Tetragonal BaAl2Cd2 from first principles

This crystal was modelled from BaAl2Sn2 (I4/mmm; itself a constructed crystal) by replacing Sn by Cd.

Our DFT code relaxed the cell in PBEsol, with our DFT code's soft PAW datasets, plane waves to 420 eV, Gaussian smearing of 0.1 eV. A copy was also relaxed with the hybrid HSE06 (our DFT code).

Computing times, on virtual CPUs of a shared AMD EPYC server
Method | k-points | One run
PBEsol (our DFT code) | 8×8×8 | 21 s on 1 CPU
TM (VASP) | 8×8×8 | not given
HSE06 (our DFT code) | 7×7×7 | 43 s on 4 CPUs
One run is the wall time to compute the 5-atom cell from scratch, at fixed geometry with those k-points, plus any analysis of its bands, orbitals and charges, which differs between methods.

The plasma energy is the unscreened one, from the bands' slopes on the Fermi surface, which was sampled on a fine grid of its own, and not on the k-mesh. It is not the plasmon's energy, which is shifted by transitions between bands. Among metals that have been measured, Drude fits to optical data mostly come within 10% of such values for simple and noble metals. They are up to about 40% lower for transition metals and their compounds, and lower still for strongly correlated ones. The mean over directions is a root mean square. The product ρλ of resistivity and mean free path follows from the Fermi surface alone, which was sampled on a fine grid of its own, and not on the k-mesh. It assumes one mean free path λ for all electrons, and gives neither ρ nor λ by itself. The smaller it is, the less resistivity a thin film's or wire's surfaces add. As a guide to real films it is rough: among metals that have been measured, fits to resistivity against thickness match it for some, and are larger for most, at times tenfold. The mean over directions is a harmonic one, and can be far from the value in any one direction: here the values in the basal plane and along c differ by a factor of up to 1.6. HSE06 tends to make a metal's bands too wide and its moments too large, so a GGA is often nearer to measurement.

data_BaAl2Cd2
_symmetry_space_group_name_H-M 'I4/mmm'
_symmetry_Int_Tables_number 139
_cell_length_a 4.577
_cell_length_b 4.577
_cell_length_c 11.883
_cell_angle_alpha 90
_cell_angle_beta 90
_cell_angle_gamma 90
loop_
_atom_site_label
_atom_site_fract_x
_atom_site_fract_y
_atom_site_fract_z
Al1 0 0.5 0.25
Cd1 0 0 0.3804
Ba1 0 0 0

Property | PBEsol | HSE06
Formation energy (eV/atom) | −0.224 | −0.219
Volume per atom (Å³) | 24.89 | 26.06
Drude plasma energy (mean over directions), in eV | 5.35 | n/a
Resistivity times mean free path, ρλ (mean over directions), in 10⁻¹⁶ Ω m² | 14.2 | n/a

It has no band gap in PBEsol. It has none in HSE06 either. rSCAN in the program VASP has no result, as it relaxes the parent to another structure. The hybrid HISS+SOC in our DFT code has no result, as it relaxes the parent to another structure.

At 0 K, PBEsol finds an imaginary vibration in a supercell of 135 atoms, which may only come from too few k-points, though PBEsol in the program VASP finds no imaginary vibration at the zone centre.